Relaxed structures: R-3m TlBiS2(10-11) on I4/mmm Rb2HgO2(101)

2 cells of TlBiS2(10-11) on 2 of Rb2HgO2(101), with [01-1-1] along [1-1-1]; the film is strained by −0.3% and −0.4% in the plane and +0.3% along its normal. The learned potential PET-MAD placed the film on the substrate, for up to three pairs of terminations. DFT then relaxed up to 6 Å on each side of the interface, with the rest of the substrate held and the rest of the film rigid, and the same atoms of each slab alone.

The interface (14 Bi, 10 Hg, 20 O, 20 Rb, 28 S and 14 Tl atoms), relaxed in r2SCAN+rVV10:
106
Lattice="2.0436 7.4183 0 -8.1744 0 0 0 0 57.6" pbc="T T F"
Rb -4.092 0.159 7.06
Rb -0.005 0.159 7.06
O -4.085 2.613 7.99
O 0.002 2.613 7.99
Hg -4.087 4.538 8.268
Hg 0 4.538 8.268
O -4.094 6.493 8.625
O -0.007 6.493 8.625
Rb -6.132 1.712 9.684
Rb -2.045 1.712 9.684
Rb -6.132 6.256 10.906
Rb -2.045 6.256 10.906
O -4.09 1.475 11.758
O -0.003 1.475 11.758
Hg -4.087 3.378 12.254
Hg 0 3.378 12.254
O -4.087 5.285 12.8
O 0 5.285 12.8
Rb -6.131 0.521 13.561
Rb -2.044 0.521 13.561
Rb -6.131 5.109 14.876
Rb -2.044 5.109 14.876
O -4.087 0.345 15.636
O 0 0.345 15.636
Hg -4.087 2.252 16.183
Hg 0 2.252 16.183
O -4.087 4.159 16.729
O 0 4.159 16.729
Rb -4.087 6.813 17.49
Rb 0 6.813 17.49
Rb -6.131 3.983 18.805
Rb -2.044 3.983 18.805
O -6.131 6.637 19.565
O -2.044 6.637 19.565
Hg -4.087 1.126 20.112
Hg 0 1.126 20.112
O -4.036 3.014 20.654
O -0.048 3.012 20.652
Rb -4.07 5.678 21.414
Rb -0.028 5.67 21.387
Rb -6.134 2.989 22.584
Rb -2.016 2.78 22.881
O -6.245 5.527 23.492
O -1.975 5.46 23.5
Hg -6.116 7.41 23.977
Hg -2.068 7.365 23.961
O -4.432 1.859 24.47
O 0.386 1.895 24.523
Rb -3.985 4.507 25.487
Rb -0.034 4.679 25.495
Bi -6.151 1.223 26.029
S -6.137 7.228 27.48
S -6.124 3.188 27.586
S -2.047 7.168 27.562
S -2.039 3.122 27.895
Tl -0.028 5.493 28.931
Tl -4.104 5.588 28.934
Bi -3.985 1.801 29.265
Bi -0.112 1.781 29.251
S -2.045 0.493 30.63
S -6.131 0.464 30.726
Tl -2.084 5.544 31.671
Tl -6.103 5.557 31.668
S -4.087 3.41 32.261
S 0 3.41 32.261
Bi -6.131 1.677 33.188
Bi -2.043 1.677 33.188
S -6.131 7.361 34.116
S -2.043 7.361 34.116
Tl -4.087 5.105 34.947
Tl 0 5.105 34.947
S -6.131 2.848 35.778
S -2.043 2.848 35.778
Bi -4.087 1.114 36.706
Bi 0 1.114 36.706
S -4.087 6.799 37.633
S 0 6.799 37.633
Tl -6.131 4.542 38.464
Tl -2.043 4.542 38.464
S -4.087 2.285 39.295
S 0 2.285 39.295
Bi -6.131 0.552 40.223
Bi -2.043 0.552 40.223
S -6.131 6.236 41.151
S -2.043 6.236 41.151
Tl -4.087 3.98 41.981
Tl 0 3.98 41.981
S -6.131 1.723 42.812
S -2.043 1.723 42.812
Bi -6.131 7.408 43.74
Bi -2.044 7.408 43.74
S -4.087 5.674 44.668
S 0 5.674 44.668
Tl -2.069 3.336 45.484
Tl -6.112 3.423 45.486
S -4.115 1.143 46.35
S 0.04 1.147 46.479
Bi -4.168 6.746 47.293
Bi 0.1 6.762 47.283
S -6.16 5.005 48.04
S -1.979 4.989 48.254
Tl -4.138 2.629 49.015
Tl 0.158 2.764 49.204
S -2.13 0.478 49.841
S -6.043 0.348 49.884
Bi -1.99 6.37 50.464

The strained slab of R-3m TlBiS2(10-11) alone (14 Bi, 28 S and 14 Tl atoms), relaxed in r2SCAN+rVV10:
56
Lattice="2.0436 7.4183 0 -8.1744 0 0 0 0 38.4" pbc="T T F"
Bi -6.185 2.737 7.21
S 0.067 1.22 7.816
S -4.162 1.334 7.778
Tl -0.139 6.381 8.549
Tl -4.032 6.487 8.669
S -6.19 4.133 9.407
S -2.019 4.115 9.601
Bi -4.002 2.381 10.365
Bi -0.099 2.359 10.372
S -2.073 0.564 11.17
S -6.124 0.575 11.317
Tl -2.069 5.701 12.168
Tl -6.096 5.772 12.19
S -4.089 3.448 12.995
S -0.002 3.448 12.995
Bi -6.133 1.714 13.922
Bi -2.046 1.714 13.922
S -6.133 7.398 14.85
S -2.046 7.398 14.85
Tl -4.089 5.142 15.681
Tl -0.002 5.142 15.681
S -6.133 2.885 16.512
S -2.046 2.885 16.512
Bi -4.089 1.151 17.44
Bi -0.002 1.151 17.44
S -4.089 6.836 18.367
S -0.002 6.836 18.367
Tl -6.133 4.579 19.198
Tl -2.046 4.579 19.198
S -4.089 2.323 20.029
S -0.002 2.323 20.029
Bi -6.133 0.589 20.957
Bi -2.046 0.589 20.957
S -6.133 6.273 21.885
S -2.046 6.273 21.885
Tl -4.089 4.017 22.715
Tl -0.002 4.017 22.715
S -6.133 1.76 23.546
S -2.046 1.76 23.546
Bi -4.089 0.026 24.474
Bi -0.002 0.026 24.474
S -4.089 5.711 25.402
S -0.002 5.711 25.402
Tl -2.071 3.373 26.218
Tl -6.114 3.46 26.22
S -4.117 1.18 27.085
S 0.038 1.184 27.213
Bi -4.171 6.783 28.028
Bi 0.097 6.799 28.018
S -6.162 5.042 28.774
S -1.981 5.026 28.988
Tl -4.141 2.666 29.75
Tl 0.156 2.801 29.938
S -6.046 0.385 30.618
S -2.132 0.515 30.575
Bi -1.992 6.408 31.198

The interface (14 Bi, 10 Hg, 20 O, 20 Rb, 28 S and 14 Tl atoms), relaxed in r2SCAN+rVV10:
106
Lattice="2.0436 7.4183 0 -8.1744 0 0 0 0 57.6" pbc="T T F"
Rb -4.092 0.159 6.641
Rb -0.005 0.159 6.641
O -4.085 2.613 7.571
O 0.002 2.613 7.571
Hg -4.087 4.538 7.849
Hg 0 4.538 7.849
O -4.094 6.493 8.206
O -0.007 6.493 8.206
Rb -6.132 1.712 9.265
Rb -2.045 1.712 9.265
Rb -6.132 6.256 10.488
Rb -2.045 6.256 10.488
O -4.09 1.475 11.34
O -0.003 1.475 11.34
Hg -4.087 3.378 11.835
Hg 0 3.378 11.835
O -4.087 5.285 12.382
O 0 5.285 12.382
Rb -6.131 0.521 13.142
Rb -2.044 0.521 13.142
Rb -6.131 5.109 14.457
Rb -2.044 5.109 14.457
O -4.087 0.345 15.218
O 0 0.345 15.218
Hg -4.087 2.252 15.764
Hg 0 2.252 15.764
O -4.087 4.159 16.311
O 0 4.159 16.311
Rb -4.087 6.813 17.071
Rb 0 6.813 17.071
Rb -6.131 3.983 18.386
Rb -2.044 3.983 18.386
O -6.131 6.637 19.147
O -2.044 6.637 19.147
Hg -4.087 1.126 19.693
Hg 0 1.126 19.693
O -4.13 3.016 20.231
O 0.038 3.016 20.231
Rb -4.109 5.676 21.023
Rb 0.013 5.669 21.006
Rb -2.051 2.924 22.167
Rb -6.134 2.747 22.412
O -6.121 5.425 23.131
O -2.067 5.459 23.15
Hg 1.931 7.32 23.638
Hg -1.96 7.349 23.654
O -0.295 1.831 24.074
O -3.838 1.869 24.079
Rb 0.067 4.49 25.049
Rb -4.133 4.58 25.015
Tl -2.082 1.762 25.674
S -2.019 5.949 27.16
S -6.127 5.959 27.196
Bi -6.11 0.11 28.154
Bi -2.024 0.008 28.308
S 0.001 1.919 29.048
S -4.062 1.924 29.057
Tl -6.108 4.13 29.705
Tl -2.035 4.133 29.677
S -4.074 6.513 30.576
S 0.014 6.446 30.77
Bi -4.073 0.867 31.588
Bi 0.018 0.867 31.584
S -6.116 2.533 32.545
S -2.029 2.533 32.545
Tl -4.073 4.79 33.376
Tl 0.015 4.79 33.376
S -6.116 7.046 34.207
S -2.029 7.046 34.207
Bi -6.116 1.362 35.134
Bi -2.029 1.362 35.134
S -4.072 3.096 36.062
S 0.015 3.096 36.062
Tl -6.116 5.352 36.893
Tl -2.029 5.352 36.893
S -6.116 0.191 37.724
S -2.029 0.191 37.724
Bi -4.072 1.924 38.651
Bi 0.015 1.924 38.651
S -6.116 3.658 39.579
S -2.029 3.658 39.579
Tl -4.073 5.915 40.41
Tl 0.015 5.915 40.41
S -4.072 0.753 41.241
S 0.015 0.753 41.241
Bi -6.116 2.487 42.169
Bi -2.029 2.487 42.169
S -4.072 4.221 43.096
S 0.015 4.221 43.096
Tl -6.116 6.477 43.927
Tl -2.029 6.477 43.927
S -6.116 1.316 44.758
S -2.029 1.316 44.758
Bi 0.016 2.94 45.731
Bi -4.075 2.971 45.769
S -6.11 4.716 46.714
S -2.041 4.724 46.708
Tl -4.031 7.116 47.52
Tl -0.032 7.087 47.466
S -3.994 1.909 48.262
S -0.069 1.852 48.287
Bi -2.054 3.765 49.116
Bi -6.115 3.811 49.177
S -4.157 5.405 50.001
S 0.1 5.402 49.99
Tl 2.013 7.381 50.915

The strained slab of R-3m TlBiS2(10-11) alone (14 Bi, 28 S and 14 Tl atoms), relaxed in r2SCAN+rVV10:
56
Lattice="2.0436 7.4183 0 -8.1744 0 0 0 0 38.4" pbc="T T F"
Tl -4.045 3.814 6.992
S -6.048 5.78 7.855
S -2.113 5.774 7.865
Bi -1.998 0.03 8.747
Bi -4.072 7.381 8.681
S -0.063 1.847 9.582
S -4.009 1.902 9.567
Tl -6.175 4.074 10.329
Tl -1.99 4.11 10.384
S -4.086 6.486 11.164
S 0.011 6.475 11.167
Bi -4.083 0.835 12.134
Bi 0.013 0.809 12.101
S -6.124 2.473 13.094
S -2.037 2.473 13.094
Tl -4.08 4.729 13.925
Tl 0.007 4.729 13.925
S -6.124 6.986 14.756
S -2.037 6.986 14.756
Bi -6.124 1.302 15.684
Bi -2.037 1.302 15.684
S -4.08 3.035 16.611
S 0.007 3.035 16.611
Tl -6.124 5.292 17.442
Tl -2.037 5.292 17.442
S -6.124 0.13 18.273
S -2.037 0.13 18.273
Bi -4.08 1.864 19.201
Bi 0.007 1.864 19.201
S -6.124 3.598 20.129
S -2.037 3.598 20.129
Tl -4.08 5.854 20.96
Tl 0.007 5.854 20.96
S -4.08 0.693 21.79
S 0.007 0.693 21.79
Bi -6.124 2.426 22.718
Bi -2.037 2.426 22.718
S -4.08 4.16 23.646
S 0.007 4.16 23.646
Tl -6.124 6.417 24.477
Tl -2.037 6.417 24.477
S -6.124 1.255 25.308
S -2.037 1.255 25.308
Bi -4.083 2.911 26.318
Bi 0.009 2.88 26.281
S -6.118 4.656 27.263
S -2.048 4.664 27.257
Tl -0.039 7.027 28.015
Tl -4.039 7.056 28.069
S -4.002 1.849 28.812
S -0.076 1.792 28.837
Bi -2.061 3.704 29.665
Bi -6.122 3.75 29.726
S 0.092 5.341 30.539
S -4.165 5.345 30.55
Tl 2.005 7.321 31.464
